Relaxed crystal structures

CsNbBr3Cl3 (R3m), relaxed in HSEsol:
{"group": "R3m", "cell": {"a": 7.386, "c": 18.461}, "sites": [["Cs", "3a", 0, 0, 0], ["Nb", "3a", 0, 0, 0.2485], ["Br", "9b", 0.1738, 0.8262, 0.8365], ["Cl", "9b", 0.1496, 0.8504, 0.3215]]}

Cs2PdCl6 (Fm-3m), relaxed in HSEsol:
{"group": "Fm-3m", "cell": {"a": 10.225}, "sites": [["Cs", "8c", 0.25, 0.25, 0.25], ["Pd", "4a", 0, 0, 0], ["Cl", "24e", 0.2248, 0, 0]]}

CsSbCl6 (F-43m), relaxed in HSEsol:
{"group": "F-43m", "cell": {"a": 10.377}, "sites": [["Cs", "4c", 0.25, 0.25, 0.25], ["Sb", "4a", 0, 0, 0], ["Cl", "24f", 0.2283, 0, 0]]}

Cs2PdI3Cl3 (R3m), relaxed in HSEsol:
{"group": "R3m", "cell": {"a": 7.725, "c": 18.621}, "sites": [["Cs", "3a", 0, 0, 0.25], ["Cs", "3a", 0, 0, 0.7553], ["Pd", "3a", 0, 0, 0.0084], ["Cl", "9b", 0.1442, 0.8558, 0.0805], ["I", "9b", 0.8415, 0.1585, 0.9267]]}

CsAgPdCl6 (F-43m), relaxed in HSEsol:
{"group": "F-43m", "cell": {"a": 9.896}, "sites": [["Cs", "4c", 0.25, 0.25, 0.25], ["Pd", "4a", 0, 0, 0], ["Ag", "4b", 0.5, 0.5, 0.5], ["Cl", "24f", 0.2344, 0, 0]]}

CsNbI4Cl2 (I-4m2), relaxed in HSEsol:
{"group": "I-4m2", "cell": {"a": 8.097, "c": 10.524}, "sites": [["Cs", "2a", 0, 0, 0], ["Nb", "2c", 0, 0.5, 0.25], ["I", "8h", 0.2401, 0.7401, 0.25], ["Cl", "4f", 0, 0.5, 0.0294]]}

CsBiCl6 (F-43m), relaxed in HSEsol:
{"group": "F-43m", "cell": {"a": 10.458}, "sites": [["Cs", "4c", 0.25, 0.25, 0.25], ["Bi", "4a", 0, 0, 0], ["Cl", "24f", 0.2354, 0, 0]]}

CsNbI4Cl2 (C2/m), relaxed in HSEsol:
{"group": "C2/m", "cell": {"a": 8.76, "b": 10.975, "c": 6.625, "beta": 97.09}, "sites": [["Nb", "2a", 0, 0, 0], ["Cs", "2d", 0, 0.5, 0.5], ["Cl", "4i", 0.2071, 0, 0.8116], ["I", "8j", 0.1411, 0.1773, 0.2479]]}

CsNbI4Cl2 (C2), relaxed in HSEsol:
{"group": "C2", "cell": {"a": 11.482, "b": 11.554, "c": 7.608, "beta": 137.48}, "sites": [["Nb", "2a", 0, 0, 0], ["Cs", "2b", 0, 0.2859, 0.5], ["Cl", "4c", 0.2497, 0, 0.4473], ["I", "4c", 0.1944, 0.0019, 0.9148], ["I", "2a", 0, 0.2386, 0], ["I", "2a", 0, 0.7628, 0]]}

Cs2PtCl6 (Fm-3m), relaxed in HSEsol:
{"group": "Fm-3m", "cell": {"a": 10.254}, "sites": [["Cs", "8c", 0.25, 0.25, 0.25], ["Pt", "4a", 0, 0, 0], ["Cl", "24e", 0.2251, 0, 0]]}

CsNbI4Cl2 (Cm), relaxed in HSEsol:
{"group": "Cm", "cell": {"a": 13.854, "b": 7.941, "c": 7.741, "beta": 124.83}, "sites": [["Nb", "2a", 0, 0, 0], ["Cs", "2a", 0.7204, 0, 0.1898], ["Cl", "4b", 0.0118, 0.208, 0.8002], ["I", "4b", -0.0202, 0.2437, 0.2281], ["I", "2a", 0.238, 0, 0.2872], ["I", "2a", 0.7579, 0, 0.7221]]}

CsNbI4Cl2 (Cm), relaxed in HSEsol:
{"group": "Cm", "cell": {"a": 9.134, "b": 10.904, "c": 6.788, "beta": 109.65}, "sites": [["Nb", "2a", 0, 0, 0], ["Cs", "2a", 0.4862, 0, 0.4923], ["Cl", "4b", 0.1026, 0.1515, 0.2496], ["I", "4b", 0.8836, 0.1762, 0.699], ["I", "2a", 0.2695, 0, 0.9057], ["I", "2a", 0.7296, 0, 0.0865]]}
